Relaxed point defects in Y8Ir3Pd21 (Fm-3m)

Each is one defect in a periodic cell, named by the atoms that it adds and removes. Nearby atoms may have rearranged, and its site needn't be the most stable one. Unless it was free, the lattice is the bulk crystal's, which may come from another functional.

One interstitial B atom (BIr6Pd42Y16), relaxed in r2SCAN with the lattice free:
65
Lattice="-8.1888 0 8.1888 0 -8.1888 8.1888 16.3775 16.3775 -16.3775" pbc="T T T"
Pd 12.299 12.296 -10.255
Pd 12.302 10.251 -8.207
Pd 10.254 12.299 -8.207
Pd 8.204 8.201 -6.166
Pd 12.302 8.201 -6.158
Y 10.253 10.25 -6.159
Pd 8.204 12.299 -6.158
Pd 8.204 6.152 -4.11
Pd 12.299 6.153 -4.113
Pd 6.155 8.201 -4.11
Pd 10.254 8.201 -4.11
Pd 8.204 10.251 -4.11
Pd 6.156 12.296 -4.113
Pd 4.11 4.107 -2.067
Pd 8.204 4.11 -2.068
Y 6.155 6.152 -2.068
Y 10.254 6.152 -2.068
Pd 4.113 8.201 -2.068
Ir 8.204 8.201 -2.137
Y 6.155 10.251 -2.068
Pd 4.107 2.062 -0.019
Pd 8.204 2.054 -0.019
Pd 2.065 4.104 -0.019
Pd 6.155 4.11 -0.019
Ir 8.204 6.082 -0.019
Pd 4.113 6.152 -0.019
Pd 2.057 8.201 -0.019
Ir 6.085 8.201 -0.019
Pd 4.107 0.013 2.031
Y 2.065 2.062 2.031
Y 6.156 2.061 2.03
Pd 0.016 4.104 2.031
Pd 4.11 4.107 2.03
Y 2.064 6.153 2.03
Y 6.155 6.152 2.031
Ir 0.016 0.013 2.1
Pd 0.016 -2.037 4.072
Pd 4.11 -2.036 4.076
Pd -2.034 0.013 4.072
Pd 2.065 0.013 4.072
Pd 0.016 2.062 4.072
Pd 4.11 2.061 4.076
Pd -2.033 4.107 4.076
Pd 2.064 4.107 4.076
Pd 0.016 -4.085 6.12
Y -2.033 -2.036 6.122
Y 2.064 -2.036 6.122
Pd -4.082 0.013 6.12
Pd 0.016 0.013 6.129
Y -2.033 2.061 6.122
Y 2.064 2.061 6.122
Ir 0.016 -6.057 8.17
Pd -2.034 -4.085 8.17
Pd -4.082 -2.037 8.17
Pd 0.016 -2.029 8.17
Ir -6.054 0.013 8.17
Pd -2.026 0.013 8.17
Y -2.034 -6.127 10.219
Pd -4.079 -4.082 10.218
Y -6.124 -2.037 10.219
Y -2.033 -2.036 10.219
Pd -4.079 -6.128 12.265
Pd -6.125 -4.082 12.265
Y -6.124 -6.127 14.31
B -8.173 -8.176 16.359
